Relaxed structures: amorphous SiO2/HfO2 with an oxide layer of 75% Sc and 25% Eu

Each slab has the added oxide between SiO2 below and HfO2 above. Learned potentials melted, quenched and relaxed it. DFT then relaxed only its middle, for up to 12 steps.

A slab (Eu2Hf24O108Sc6Si24), relaxed in r2SCAN:
164
Lattice="10.5 0 0 0 10.5 0 0 0 29" pbc="T T F"
O 7.487 4.775 5.396
O 4.785 4.361 5.505
O 6.222 2.207 5.668
O 9.976 4.324 5.83
O 2.153 3.563 5.865
O 9.567 6.902 5.861
Si 6.265 3.812 5.954
O 1.538 8.068 6.081
O 0.274 1.742 6.155
Si 8.825 5.439 6.159
O 6.051 10.086 6.228
O 8.296 1.01 6.322
O 9.984 9.557 6.25
Si 0.625 3.317 6.399
Si 3.409 4.463 6.388
O 2.889 5.972 6.41
O 4.306 8.141 6.485
Si 10.488 8.053 6.599
Si 9.77 0.587 6.743
Si 6.728 1.001 6.652
Si 2.859 7.511 6.85
Si 5.507 8.925 7.231
O 6.395 3.799 7.575
O 8.242 5.737 7.645
O 6.797 7.999 7.669
O 3.838 4.085 7.922
O 0.604 3.731 7.954
O 9.853 0.628 8.35
O 6.477 1.127 8.28
O 0.049 7.833 8.251
O 2.609 7.785 8.434
Si 7.15 6.618 8.463
O 4.895 9.647 8.55
Si 5.287 4.387 8.584
O 5.663 5.964 8.65
Si 1.285 8.034 9.318
Si 5.863 0.138 9.424
Si 0.845 3.292 9.479
O 1.378 1.738 9.571
Si 0.299 0.495 9.668
O 1.078 9.571 9.848
O 7.71 7.106 9.896
O 7.12 9.774 9.977
O 5.297 3.825 10.077
O 1.802 4.404 10.12
O 9.977 3.32 10.345
O 1.594 7.057 10.624
O 5.054 0.81 10.662
Si 6.963 8.317 10.706
O 9.867 0.78 10.982
O 5.418 8.062 10.988
Si 2.013 5.544 11.236
Si 9.549 2.295 11.538
O 3.66 5.448 11.476
Si 4.713 4.167 11.554
O 7.996 2.695 11.804
O 3.91 2.822 11.998
Si 4.376 1.26 12.086
O 7.787 8.457 12.092
O 6.045 4.35 12.478
Eu 3.934 8.159 12.512
O 3.179 0.315 12.608
O 1.235 5.386 12.616
O 10.387 2.478 12.912
Si 7.455 3.718 12.964
O 5.52 1.209 13.288
O 8.499 4.847 13.48
Si 7.221 8.979 13.488
O 4.694 6.59 13.678
O 5.639 9.152 13.711
O 7.897 10.488 13.815
Sc 0.19 4.354 13.96
Eu 1.349 1.031 14.187
Si 6.843 1.209 14.24
O 7.376 2.715 14.269
O 7.891 8.007 14.586
O 3.043 8.967 14.619
O 1.536 3.103 14.788
O 4.362 4.165 14.852
Si 4.681 5.738 15.01
O 0.197 8.173 15.119
Sc 8.213 6.052 15.179
Sc 4.535 10.189 15.218
O 10.077 5.431 15.605
O 6.36 0.705 15.697
O 3.162 1.091 15.692
O 6.201 5.88 15.735
Sc 9.139 9.205 15.673
O 10.282 0.39 15.762
O 3.322 6.324 15.866
Hf 1.926 7.971 15.878
Sc 3.103 3.228 15.968
O 8.404 7.272 17.155
O 1.886 9.42 17.333
O 2.016 4.271 17.425
O 4.804 9.872 17.36
O 8.316 1.96 17.495
O 8.215 4.756 17.514
O 8.38 9.925 17.481
O 1.382 1.684 17.647
O 4.803 1.924 17.588
O 1.421 6.91 17.601
O 4.859 4.644 17.66
Sc 10.015 5.933 17.674
O 4.875 7.174 17.701
Hf 6.594 0.849 17.8
Hf 10.009 0.868 17.771
Hf 3.135 0.699 17.905
Hf 6.545 5.972 17.853
Hf 3.233 5.935 18.005
Hf 8.368 3.415 19.021
Hf 8.419 8.561 19.01
Hf 1.402 3.271 19.081
Hf 4.868 3.3 19.14
Hf 1.384 8.462 19.109
Hf 4.899 8.619 19.063
O 6.745 7.491 19.248
O 10.08 7.483 19.186
O 6.639 2.251 19.286
O 10.077 2.275 19.258
O 3.127 2.172 19.378
O 10.226 4.737 19.372
O 3.129 7.463 19.41
O 6.584 10.035 19.414
O 10.258 10.016 19.352
O 6.625 4.767 19.539
O 3.187 9.979 19.524
O 3.15 4.71 19.619
O 1.409 3.621 21.166
O 4.911 3.617 21.164
O 8.406 3.619 21.163
O 1.413 8.87 21.17
O 4.907 8.869 21.163
O 8.408 8.868 21.166
O 1.409 0.898 21.362
O 4.907 0.897 21.362
O 8.408 0.895 21.36
O 1.409 6.148 21.36
O 4.909 6.146 21.358
O 8.409 6.147 21.36
Hf 3.159 5.034 21.646
Hf 6.658 5.034 21.647
Hf 10.158 5.035 21.648
Hf 6.656 10.284 21.648
Hf 3.157 10.283 21.651
Hf 10.158 10.285 21.651
Hf 8.407 2.372 22.748
Hf 4.909 7.62 22.748
Hf 1.408 2.371 22.75
Hf 4.908 2.371 22.751
Hf 1.41 7.62 22.752
Hf 8.409 7.62 22.751
O 3.159 3.666 23.122
O 6.658 3.668 23.124
O 10.155 3.667 23.121
O 3.162 8.915 23.128
O 6.656 8.917 23.123
O 10.158 8.916 23.126
O 3.156 1.224 23.177
O 6.659 1.226 23.173
O 10.158 1.226 23.175
O 3.16 6.473 23.173
O 6.659 6.475 23.172
O 10.16 6.475 23.174

A slab (Eu2Hf24O108Sc6Si24), relaxed in r2SCAN:
164
Lattice="10.5 0 0 0 10.5 0 0 0 29" pbc="T T F"
O 8.751 1.072 5.369
O 0.899 1.515 5.486
O 9.747 3.645 5.577
O 7.981 8.925 5.647
O 6.188 0.344 5.847
O 3.649 1.097 5.901
O 9.071 6.394 5.853
Si 9.928 2.061 5.957
Si 7.746 10.481 6.086
O 7.373 4.471 6.226
Si 8.949 4.845 6.358
Si 2.13 1.106 6.484
Si 8.864 7.868 6.528
O 10.311 8.581 6.607
Si 5.07 1.144 6.699
O 5.533 2.681 6.865
O 1.906 10.106 7.061
Si 6.373 3.944 7.376
O 9.815 1.931 7.586
O 2.064 2.247 7.618
O 8.029 0.079 7.692
O 5.334 5.141 7.717
Si 0.784 9.171 7.744
O 9.45 4.824 7.915
O 8.181 7.773 8.013
O 4.922 0.519 8.199
O 1.421 7.861 8.43
Si 9.256 0.728 8.525
O 7.304 3.575 8.67
O 10.433 10.126 8.756
O 3.167 4.187 8.866
Si 4.35 5.271 8.985
Si 2.384 2.801 9.081
O 3.718 6.763 9.065
Si 8.452 4.626 9.188
Si 7.804 7.572 9.536
Si 2.678 7.887 9.526
Si 4.135 0.356 9.608
O 3.352 9.402 9.617
O 7.797 5.983 9.748
O 3.066 1.555 9.832
O 1.024 3.041 9.888
O 8.739 0.693 10.113
O 6.352 8.1 10.057
O 9.276 4.133 10.444
O 5.142 5.028 10.384
O 8.914 8.422 10.351
O 5.159 0.776 10.823
Si 0.237 3.848 11.017
O 2.14 7.379 10.969
Si 8.753 9.863 11.121
O 1.178 5.066 11.499
Si 6.2 8.462 11.647
O 4.661 8.898 11.918
O 7.321 9.643 11.909
Si 2.016 6.288 12.153
O 9.969 9.835 12.173
Si 5.007 1.522 12.284
O 10.428 2.987 12.305
Sc 5.293 5.009 12.302
O 4.422 3.045 12.437
O 6.467 7.16 12.595
O 2.019 9.317 12.592
O 3.491 5.797 12.716
Si 3.572 9.495 12.956
O 3.87 0.606 13.091
O 6.349 1.47 13.128
Si 0.711 10.118 13.152
O 1.143 1.092 13.335
O 1.318 6.737 13.549
Si 9.51 2.824 13.633
O 8.87 1.367 13.785
O 8.327 3.924 13.786
Eu 2.431 2.668 13.899
O 3.828 8.705 14.344
O 5.831 5.429 14.536
Sc 6.867 7.319 14.63
O 0.367 9.439 14.677
Hf 7.216 0.868 14.77
O 0.149 3.136 14.762
O 6.72 9.4 14.849
Eu 3.653 6.252 15.064
Sc 0.525 7.246 15.26
O 2.437 4.474 15.436
Sc 7.503 4.454 15.484
O 8.384 6.363 15.525
O 5.294 1 15.715
O 2.425 1.65 15.817
Sc 4.87 9.534 15.789
Si 10.162 9.765 16.149
O 9.09 0.442 16.168
O 7.211 2.454 16.248
O 2.206 7.512 16.327
O 5.388 7.559 16.253
Sc 0.731 3.923 16.396
O 9.649 8.277 16.462
O 9.105 4.059 16.944
O 0.374 5.879 16.909
Hf 8.909 2.124 17.43
O 0.728 10.091 17.386
Hf 2.085 1.241 17.608
Hf 5.465 1.546 17.65
O 7.069 5.409 17.589
Hf 8.986 6.474 17.644
O 3.922 10.457 17.572
O 7.015 0.311 17.742
O 0.428 2.341 17.709
O 3.878 5.79 17.78
Hf 1.843 6.671 18.148
Hf 5.716 6.788 18.067
O 7.588 7.88 18.265
O 3.341 2.596 18.385
O 5.679 3.297 18.598
O 0.004 7.517 18.793
O 8.26 2.512 19.193
Hf 3.897 4.308 19.24
O 2.356 8.276 19.185
O 5.351 8.361 19.248
Hf 7.194 9.577 19.244
Hf 7.378 4.24 19.332
Hf 0.42 9.346 19.329
Hf 3.815 9.605 19.39
O 8.827 5.593 19.576
O 9.105 10.217 19.604
O 2.015 0.255 19.695
O 2.178 5.35 19.666
O 5.477 0.397 19.754
O 5.575 5.518 19.797
O 0.299 4.293 21.407
O 3.79 4.286 21.404
O 7.292 4.287 21.402
O 0.291 9.543 21.402
O 3.792 9.538 21.399
O 7.296 9.536 21.4
O 0.294 1.571 21.593
O 3.793 1.563 21.596
O 7.295 1.563 21.596
O 0.295 6.819 21.596
O 3.793 6.812 21.598
O 7.295 6.813 21.596
Hf 2.042 0.452 21.882
Hf 5.543 0.45 21.883
Hf 9.046 0.451 21.885
Hf 2.043 5.7 21.89
Hf 5.543 5.699 21.887
Hf 9.046 5.702 21.886
Hf 0.295 3.036 22.988
Hf 3.793 3.035 22.987
Hf 7.295 3.034 22.985
Hf 0.295 8.289 22.986
Hf 3.795 8.286 22.984
Hf 7.296 8.286 22.985
O 2.042 1.887 23.411
O 5.544 1.887 23.41
O 9.046 1.887 23.413
O 2.044 4.33 23.366
O 5.542 4.328 23.36
O 9.041 4.329 23.357
O 2.044 7.14 23.414
O 5.545 7.138 23.41
O 9.046 7.138 23.413
O 2.042 9.581 23.354
O 5.543 9.579 23.356
O 9.042 9.579 23.36

A slab (Eu2Hf24O108Sc6Si24), relaxed in r2SCAN:
164
Lattice="10.5 0 0 0 10.5 0 0 0 30" pbc="T T F"
O 8.5 3.417 5.429
O 6.526 1.433 5.947
Si 7.221 2.867 6.348
O 3.839 0.305 6.517
O 5.876 3.805 6.561
Si 9.366 3.855 6.818
Si 5.399 0.698 6.913
O 0.466 3.497 7.038
O 9.153 5.465 6.971
O 6.089 9.77 7.181
O 1.533 9.385 7.368
Si 2.679 0.043 7.665
O 8.234 2.994 7.701
O 3.312 3.668 7.662
O 7.688 7.738 7.759
O 1.906 1.447 7.897
Si 4.943 3.433 7.872
Si 1.785 3.06 7.963
O 5.182 1.82 8.104
Si 8.811 6.591 8.092
O 10.291 7.312 8.284
Si 6.584 8.789 8.349
Si 1.046 8.331 8.547
O 2.461 7.602 8.99
O 5.242 8.067 8.971
O 3.459 9.999 9.011
O 5.672 4.279 9.052
O 8.081 5.749 9.289
O 7.314 9.8 9.398
O 1.367 3.552 9.46
Si 3.756 8.474 9.543
O 0.505 9.265 9.761
Si 6.831 4.873 9.99
O 7.528 3.581 10.618
Si 7.702 10.084 10.934
O 9.968 2.734 11.011
Si 0.935 3.337 10.99
O 5.839 5.587 11.092
O 4.092 8.555 11.161
O 8.127 1.081 11.334
Si 0.077 8.827 11.264
O 0.642 7.296 11.427
O 8.891 9.029 11.399
Si 8.461 2.649 11.508
O 3.142 6.088 11.541
O 6.316 9.94 11.738
O 1.907 2.321 11.787
O 4.102 3.662 11.848
O 0.894 4.749 11.763
Si 4.491 5.242 11.966
Si 1.603 6.174 12.127
Si 5.284 8.822 12.248
O 0.575 9.712 12.471
Si 3.153 2.696 12.747
O 6.276 7.611 12.665
O 4.054 1.368 13.028
O 8.247 3.21 13.016
O 4.751 5.449 13.535
O 8.087 5.881 13.59
O 4.666 9.376 13.646
O 1.591 6.25 13.733
Si 7.24 7.249 13.921
Sc 9.689 9.776 13.866
Si 3.945 0.218 14.149
O 2.62 3.263 14.2
Si 8.322 4.365 14.152
O 2.391 10.388 14.439
O 9.716 1.037 14.489
O 8.174 8.458 14.456
O 9.752 4.184 14.929
Sc 1.218 4.756 14.969
O 7.069 4.043 15.17
O 6.271 6.989 15.225
Sc 5.275 5.198 15.323
O 0.339 8.981 15.446
O 4.533 0.824 15.557
Si 1.741 9.714 15.741
Eu 6.277 2.156 16.096
Eu 10.097 2.121 16.235
Sc 3.015 2.401 16.345
O 2.768 8.561 16.306
O 4.613 3.558 16.406
O 1.423 3.461 16.551
O 1.517 0.508 16.743
O 1.356 6.269 16.652
O 4.159 6.25 16.744
Sc 6.966 7.998 16.838
O 8.124 1.383 16.861
O 8.375 6.542 16.945
Si 2.766 7.063 16.903
Sc 9.943 7.889 16.952
O 8.467 9.195 17.414
O 3.14 1.714 18.468
O 6.197 1.654 18.465
O 6.38 6.941 18.502
O 0.302 9.099 18.465
Hf 8.036 0.411 18.565
O 10.02 1.281 18.623
O 9.928 4.23 18.639
O 6.468 4.437 18.616
O 2.773 7.027 18.551
O 6.222 9.591 18.55
O 10.052 6.741 18.733
O 2.98 4.502 18.776
Hf 8.227 5.663 18.821
O 3.089 9.681 18.818
Hf 1.344 0.333 18.88
Hf 4.735 5.631 18.884
Hf 1.166 5.533 19
Hf 4.682 0.421 19.131
O 8.125 1.84 20.146
Hf 9.928 2.854 20.125
Hf 6.473 3.036 20.13
Hf 6.487 8.265 20.139
Hf 2.991 3.015 20.159
Hf 2.925 8.247 20.221
Hf 10.047 8.227 20.165
O 1.299 1.856 20.282
O 4.672 7.097 20.28
O 8.182 7.08 20.273
O 8.286 9.594 20.421
O 4.711 1.86 20.525
O 1.263 7.017 20.482
O 1.185 4.316 20.614
O 8.21 4.329 20.593
O 4.772 4.392 20.573
O 1.232 9.633 20.665
O 4.799 9.608 20.686
O 2.991 3.204 22.268
O 6.487 3.207 22.27
O 9.993 3.211 22.266
O 2.992 8.455 22.259
O 6.492 8.459 22.263
O 9.991 8.461 22.267
O 2.993 0.482 22.461
O 6.494 0.487 22.456
O 9.993 0.487 22.453
O 2.991 5.729 22.455
O 6.493 5.734 22.458
O 9.991 5.738 22.464
Hf 1.239 4.619 22.75
Hf 4.742 4.615 22.749
Hf 1.242 9.869 22.745
Hf 4.744 9.869 22.745
Hf 8.243 9.87 22.746
Hf 8.242 4.621 22.751
Hf 9.994 1.954 23.848
Hf 2.993 7.203 23.843
Hf 6.493 7.205 23.846
Hf 2.992 1.953 23.852
Hf 6.493 1.952 23.851
Hf 9.993 7.208 23.852
O 1.238 3.246 24.224
O 4.738 3.248 24.228
O 8.244 3.246 24.221
O 1.244 8.498 24.218
O 4.741 8.498 24.217
O 8.242 8.5 24.219
O 1.241 0.804 24.274
O 4.745 0.806 24.273
O 8.243 0.804 24.274
O 1.244 6.057 24.275
O 4.742 6.056 24.269
O 8.24 6.058 24.28

A slab (Eu2Hf24O108Sc6Si24), relaxed in r2SCAN:
164
Lattice="10.5 0 0 0 10.5 0 0 0 29" pbc="T T F"
O 1.021 2.878 5.499
O 8.848 3.365 5.478
O 9.662 0.844 5.629
O 8.934 8.699 5.626
O 3.728 3.622 5.664
O 1.872 5.429 5.685
O 8.555 5.945 5.708
O 5.6 1.878 5.967
Si 10.038 2.383 6.018
O 6.349 4.383 5.96
Si 2.183 3.877 6.094
Si 7.954 4.515 6.225
O 3.03 7.819 6.313
Si 5.149 3.364 6.412
Si 9.135 7.288 6.427
Si 8.817 10.15 6.361
O 4.617 9.996 6.481
O 7.244 10.468 6.477
Si 1.817 6.752 6.64
O 0.26 7.228 6.605
Si 5.798 0.552 6.857
Si 4.233 8.568 7.147
O 5.679 7.827 7.342
O 10.024 2.492 7.646
O 2.139 3.711 7.715
O 8.171 4.303 7.84
O 8.223 7.359 7.786
O 9.385 9.998 7.862
O 4.959 3.397 8.04
O 2.187 6.271 8.152
O 5.723 0.973 8.439
Si 6.803 7.678 8.511
Si 9.48 3.697 8.588
O 0.044 4.913 8.691
Si 1.66 4.864 8.747
O 3.749 8.803 8.661
O 1.15 9.013 8.659
Si 10.202 9.527 9.143
Si 5.139 2.308 9.212
O 6.413 6.385 9.477
O 6.976 8.906 9.571
Si 2.488 9.023 9.624
O 3.709 2.454 10.042
O 9.462 8.395 10.026
O 0.083 0.274 10.097
O 9.098 3.189 10.065
O 2.057 4.531 10.246
O 6.145 2.688 10.417
O 2.957 10.364 10.46
O 4.55 4.917 10.81
O 2.369 7.871 10.785
Si 8.084 8.851 10.799
Si 3.34 3.813 10.883
Si 5.71 6.088 10.891
O 4.881 7.421 11.351
O 8.455 10.307 11.405
Si 10.021 0.266 11.618
Si 9.06 2.858 11.637
O 5.232 0.691 11.794
Si 3.687 0.199 11.87
Si 6.187 2.036 11.917
Si 3.437 7.726 12.011
O 7.691 7.902 12
O 10.228 1.817 12.075
O 7.768 2.036 12.131
O 6.513 5.562 12.2
O 3.078 3.606 12.445
O 9.199 4.186 12.548
O 0.248 9.788 12.647
O 3.532 9.236 12.711
O 2.766 1.066 12.865
O 5.722 2.856 13.244
O 3.09 6.684 13.176
Eu 4.689 4.875 13.493
Sc 7.551 6.806 13.571
Sc 1.715 10.044 13.854
Sc 2.347 2.657 14.15
Si 9.309 4.066 14.184
O 0.308 3.493 14.55
O 8.962 5.584 14.669
O 5.741 6.663 14.748
O 6.752 0.391 14.801
O 8.285 3.022 14.917
O 2.977 4.492 14.967
O 8.421 8.026 14.955
O 1.36 8.674 15.23
O 1.395 0.955 15.308
O 4.199 2.157 15.336
Hf 6.322 2.232 15.264
Eu 2.41 6.677 15.405
Hf 8.021 9.774 15.758
O 5.674 4.229 15.893
O 9.504 0.487 16.058
Sc 10.338 2.284 16.123
O 0.708 5.886 16.428
Hf 9.438 6.809 16.436
Sc 3.744 3.547 16.642
Hf 5.755 6.012 16.614
Hf 0.769 9.927 16.782
O 9.821 8.619 17.125
O 1.76 3.123 17.202
O 3.753 5.938 17.188
O 7.626 6.206 17.155
O 6.634 1.95 17.281
O 7.015 9.191 17.296
O 9.49 3.381 17.577
O 2.491 9.359 17.582
O 0.38 1.077 18.228
Sc 0.63 4.706 18.183
O 4.118 2.471 18.44
O 9.668 6.007 18.436
O 5.801 5.297 18.72
O 5.088 7.93 18.908
Hf 2.113 2.249 19.035
Hf 5.933 1.913 19.052
Hf 7.861 5.604 19.109
O 5.208 0.045 19.225
Hf 9.336 2.191 19.162
Hf 3.517 9.245 19.211
Hf 6.735 9.162 19.161
Hf 3.947 5.926 19.284
O 2.663 4.348 19.513
O 7.727 0.624 19.634
O 0.402 3.281 19.655
O 7.725 3.599 19.693
O 2.539 0.446 19.814
O 2.687 7.428 19.759
O 7.632 7.45 19.783
O 3.912 2.176 21.392
O 9.159 2.173 21.372
O 3.91 5.674 21.391
O 9.159 5.668 21.376
O 3.912 9.17 21.39
O 9.16 9.173 21.374
O 1.384 2.172 21.579
O 6.631 2.169 21.576
O 1.385 5.668 21.582
O 6.63 5.67 21.57
O 1.386 9.173 21.581
O 6.631 9.169 21.567
Hf 2.5 0.422 21.874
Hf 7.748 0.419 21.853
Hf 2.502 3.92 21.877
Hf 7.748 3.92 21.854
Hf 2.503 7.421 21.875
Hf 7.75 7.419 21.854
Hf 5.167 2.168 22.974
Hf 10.407 2.169 22.962
Hf 5.167 5.669 22.971
Hf 10.411 5.667 22.964
Hf 5.169 9.167 22.969
Hf 10.411 9.17 22.962
O 3.871 0.422 23.346
O 9.115 0.425 23.328
O 9.117 3.919 23.329
O 9.118 7.42 23.328
O 1.056 0.42 23.395
O 6.315 0.414 23.387
O 1.059 3.917 23.398
O 3.873 3.924 23.351
O 6.315 3.92 23.387
O 1.058 7.42 23.391
O 3.871 7.421 23.351
O 6.316 7.419 23.385

A slab (Eu2Hf24O108Sc6Si24), relaxed in r2SCAN:
164
Lattice="10.5 0 0 0 10.5 0 0 0 29" pbc="T T F"
O 0.058 4.29 5.212
O 0.013 8.662 5.204
O 9.067 2.102 5.32
O 8.322 10.027 5.282
O 1.52 6.485 5.454
O 8.272 7.332 5.477
O 2.578 8.879 5.543
O 6.614 1.457 5.601
O 2.605 4.09 5.577
O 8.034 4.657 5.674
Si 9.26 3.594 5.88
Si 1.286 8.006 5.932
Si 9.034 8.709 5.853
Si 8.101 0.973 5.956
Si 1.323 4.971 5.951
O 4.821 10.1 5.967
O 4.25 2.17 6.061
O 4.728 7.453 6.098
O 4.949 4.838 6.399
Si 3.943 8.838 6.394
Si 5.319 1.043 6.457
Si 3.852 3.66 6.489
Si 8.076 6.075 6.481
Si 5.199 6.271 7.104
O 6.773 6.34 7.365
O 9.481 3.463 7.498
O 1.049 8.034 7.544
O 9.126 8.83 7.478
O 8.233 0.871 7.579
O 1.112 4.947 7.579
O 9.29 6.03 7.562
O 5.707 0.946 8.047
O 3.523 3.583 8.049
O 3.565 8.89 7.973
Si 10.117 4.784 8.202
Si 10.39 8.672 8.48
O 4.507 6.543 8.551
Si 7.152 0.854 8.798
O 1.491 1.993 8.826
O 0.344 10.093 9.108
Si 3.541 7.706 9.155
Si 2.74 2.985 9.305
O 2.105 7.038 9.577
O 7.294 9.946 9.582
Si 0.695 1 9.839
O 7.346 2.117 9.78
O 10.375 5.182 9.752
O 10.083 7.729 9.799
O 3.716 2.003 10.198
Si 0.708 6.527 10.232
O 9.872 1.764 10.312
O 2.288 4.166 10.305
O 4.183 8.232 10.559
Eu 7.71 8.166 10.741
O 7.458 5.96 10.766
Si 8.43 2.028 10.988
O 1.632 0.768 11.164
Si 3.041 1.508 11.593
O 8.44 3.505 11.66
O 0.926 6.484 11.827
Si 7.815 4.951 11.939
O 8.071 0.869 12.019
Si 4.372 7.638 12.094
Sc 2.61 4.629 12.161
O 3.904 6.128 12.226
O 3.971 0.386 12.312
O 5.952 7.968 12.46
O 2.924 2.712 12.647
O 8.406 8.458 12.903
O 8.835 5.761 12.963
O 6.578 4.829 13.055
O 3.517 8.528 13.215
O 0.942 4.48 13.508
Sc 0.074 6.349 13.603
Si 3.792 10.045 13.671
Eu 7.27 10.32 13.664
Sc 7.343 7.085 13.82
O 7.352 2.123 14.401
O 5.145 10.386 14.546
Hf 5.994 3.658 14.551
O 4.183 4.381 14.65
O 0.279 1.892 14.702
Si 0.693 3.486 14.743
O 2.768 0.077 14.846
O 9.696 3.97 15.336
O 9.069 6.921 15.261
O 8.755 0.065 15.454
O 1.444 6.577 15.452
O 6.979 8.442 15.45
Hf 8.802 2.02 15.691
O 1.844 3.72 15.838
O 0.391 9.079 15.839
O 7.177 4.547 15.859
O 4.651 6.92 15.914
Sc 1.134 0.524 16.009
Hf 3.36 5.437 16.064
O 5.39 2.321 16.247
Hf 4.303 0.706 16.296
Hf 8.776 8.74 16.401
Si 1.043 7.738 16.521
Hf 8.923 5.396 16.58
O 2.608 1.346 17.147
Hf 5.725 7.941 17.174
O 2.305 8.167 17.403
O 10.489 1.713 17.454
O 7.882 2.023 17.495
O 4.716 4.627 17.506
O 10.209 7.374 17.495
O 4.974 9.743 17.459
Sc 6.393 3.553 17.713
Sc 1.499 3.251 17.792
O 10.278 4.501 17.832
O 2.402 5.173 17.881
O 7.657 7.821 17.879
O 7.783 5.116 18.238
O 9.154 9.863 18.211
O 4.615 7.067 18.753
Hf 9.107 1.298 18.904
Hf 3.817 4.868 19.282
Hf 2.939 7.982 19.267
Hf 9.704 8.305 19.435
Hf 9.269 4.851 19.528
O 5.832 3.296 19.599
O 0.983 9.196 19.656
O 2.323 3.375 19.758
O 8.874 2.962 19.963
O 10.364 6.542 19.979
O 2.598 6.327 20.259
O 8.109 0.525 20.664
O 0.212 1.137 20.877
O 3.293 9.091 20.915
O 8.168 5.506 21.143
O 0.008 4.448 21.195
O 8.34 8.337 21.199
O 4.751 4.72 21.259
O 5.656 8.095 21.34
Hf 1.259 2.889 21.505
Hf 6.243 3.202 21.526
Hf 1.545 10.044 21.54
Hf 6.685 9.94 21.608
O 5.548 1.28 21.68
Hf 1.151 6.151 21.762
O 0.693 8.12 21.877
O 2.572 1.44 22.032
Hf 6.823 6.624 22.288
Hf 9.242 1.125 22.45
O 2.187 4.346 22.511
O 7.876 2.62 22.572
Hf 9.031 4.433 22.668
Hf 4.031 8.26 22.743
Hf 9.415 8.404 22.909
O 6.753 4.696 22.974
O 2.734 6.674 22.969
Hf 4.158 1.03 23.113
O 10.339 2.813 23.093
Hf 4.041 4.933 23.074
O 8.065 10.082 23.116
O 0.063 10.176 23.061
O 10.114 6.093 23.154
O 5.349 9.841 23.234
O 2.836 9.822 23.273
O 5.12 6.646 23.507
O 4.488 2.981 23.588
O 7.882 7.382 23.68

A slab (Eu2Hf24O108Sc6Si24), relaxed in r2SCAN:
164
Lattice="10.5 0 0 0 10.5 0 0 0 29" pbc="T T F"
O 4.976 3.59 5.438
O 7.311 4.863 5.49
O 5.118 6.359 5.499
O 5.819 0.955 5.64
O 6.064 8.851 5.551
O 8.697 2.614 5.744
O 8.28 0.032 5.771
O 0.345 1.408 5.817
O 3.318 1.573 5.917
Si 5.746 4.946 5.955
Si 4.845 2.131 6.19
O 9.864 5.05 6.248
Si 5.002 7.804 6.228
O 3.46 8.271 6.154
Si 6.719 10.214 6.175
Si 9.296 1.217 6.321
Si 8.514 4.124 6.302
Si 1.825 1.175 6.495
O 1.703 10.051 6.5
O 1.164 7.209 6.705
Si 2.095 8.552 6.98
Si 0.31 5.913 7.279
O 5.679 4.941 7.587
O 5.481 2.404 7.7
O 1.847 2.175 7.783
O 7.958 3.794 7.799
O 5.318 7.782 7.828
O 6.62 9.999 7.813
O 9.252 0.925 7.95
O 1.253 4.799 8.012
Si 6.4 3.652 8.271
O 9.771 6.56 8.305
O 2.117 8.838 8.579
Si 1.799 3.466 8.761
Si 5.643 9.071 8.762
O 8.858 8.914 8.979
O 4.357 10.012 9.08
Si 8.906 0.042 9.266
O 3.352 3.503 9.433
Si 9.423 7.518 9.556
Si 2.938 9.597 9.747
O 6.056 3.88 9.815
O 7.57 0.557 10.04
O 0.897 2.809 9.997
O 10.175 0.336 10.205
O 5.946 8.454 10.244
O 2.23 0.427 10.355
Si 4.669 3.227 10.409
O 8.235 6.853 10.449
O 0.227 7.75 10.527
Si 0.873 1.295 10.704
O 3.312 8.431 10.825
O 5.353 1.796 10.856
Si 6.927 1.408 11.288
Si 4.809 8.067 11.367
O 4.904 6.494 11.739
O 8.008 2.475 11.816
O 4.31 3.944 11.808
O 9.22 5.026 11.991
Si 8.481 6.412 11.985
Si 0.395 7.996 12.136
O 0.556 1.566 12.276
O 6.683 0.422 12.559
O 9.299 7.801 12.611
O 0.949 9.394 12.624
Si 4.478 5.265 12.693
O 4.98 8.956 12.682
Hf 9.644 3.215 12.857
O 1.025 6.749 12.899
O 0.912 4.078 13.238
O 7.37 6.617 13.166
O 3.104 5.587 13.454
Si 5.745 10.083 13.541
Si 1.497 5.456 13.732
Hf 0.455 0.23 14.078
O 5.313 4.94 14.052
O 8.672 4.09 14.408
Hf 8.238 8.176 14.448
O 4.676 0.385 14.46
O 9.813 1.823 14.502
O 6.705 9.277 14.561
Sc 7.154 5.278 14.767
O 9.639 9.457 14.781
O 1.51 5.621 15.344
O 4.049 7.716 15.278
O 1.81 0.047 15.506
Sc 3.728 5.848 15.579
Eu 4.958 2.373 15.659
O 7.099 1.29 15.823
Sc 8.462 2.651 15.847
Sc 3.775 9.509 15.813
O 7.583 6.972 15.916
O 3.253 3.79 15.976
O 6.705 3.89 16.085
O 3.587 1.199 17.152
Hf 1.747 4.22 17.159
O 5.298 5.744 17.472
O 2.8 5.986 17.493
O 5.303 9.043 17.456
O 2.764 9.062 17.541
Hf 1.697 0.383 17.63
O 0.748 2.292 17.556
O 0.284 5.69 17.632
Eu 6.747 0.286 17.738
Hf 6.553 7.375 17.723
O 0.296 9.311 17.664
O 5.672 2.344 17.876
O 8.594 3.29 17.946
Sc 1.463 7.499 18.003
Sc 6.668 4.129 18.071
O 7.928 8.731 18.227
O 7.73 5.899 18.603
O 2.949 3.811 18.806
O 8.518 0.699 18.925
Hf 4.123 2.062 19.097
Hf 9.842 2.222 19.11
Hf 4.032 5.699 19.135
Hf 9.585 5.663 19.156
Hf 4.039 9.159 19.182
Hf 9.524 9.422 19.151
O 2.874 0.413 19.354
O 2.865 7.452 19.515
O 5.402 0.369 19.635
O 0.371 0.505 19.622
O 5.451 7.445 19.558
O 10.448 7.474 19.587
O 0.094 4.004 19.718
O 5.383 4.103 19.696
O 4.253 2.231 21.283
O 9.504 2.227 21.282
O 4.256 5.724 21.277
O 9.503 5.729 21.278
O 4.253 9.24 21.275
O 9.502 9.239 21.274
O 1.529 2.229 21.481
O 6.779 2.226 21.471
O 1.526 5.726 21.475
O 6.777 5.722 21.478
O 1.526 9.23 21.471
O 6.776 9.225 21.475
Hf 0.41 0.479 21.766
Hf 5.66 0.476 21.764
Hf 0.412 3.975 21.769
Hf 5.66 3.972 21.769
Hf 0.413 7.479 21.762
Hf 5.666 7.474 21.765
Hf 2.997 2.227 22.869
Hf 8.244 2.223 22.864
Hf 2.998 5.726 22.86
Hf 8.248 5.723 22.863
Hf 2.997 9.231 22.859
Hf 8.249 9.228 22.86
O 4.286 0.479 23.237
O 9.535 0.475 23.239
O 4.288 3.978 23.241
O 9.536 3.978 23.237
O 4.29 7.48 23.23
O 9.54 7.48 23.231
O 1.844 0.476 23.293
O 7.093 0.476 23.289
O 1.848 3.98 23.295
O 7.096 3.971 23.294
O 1.851 7.479 23.283
O 7.101 7.474 23.29
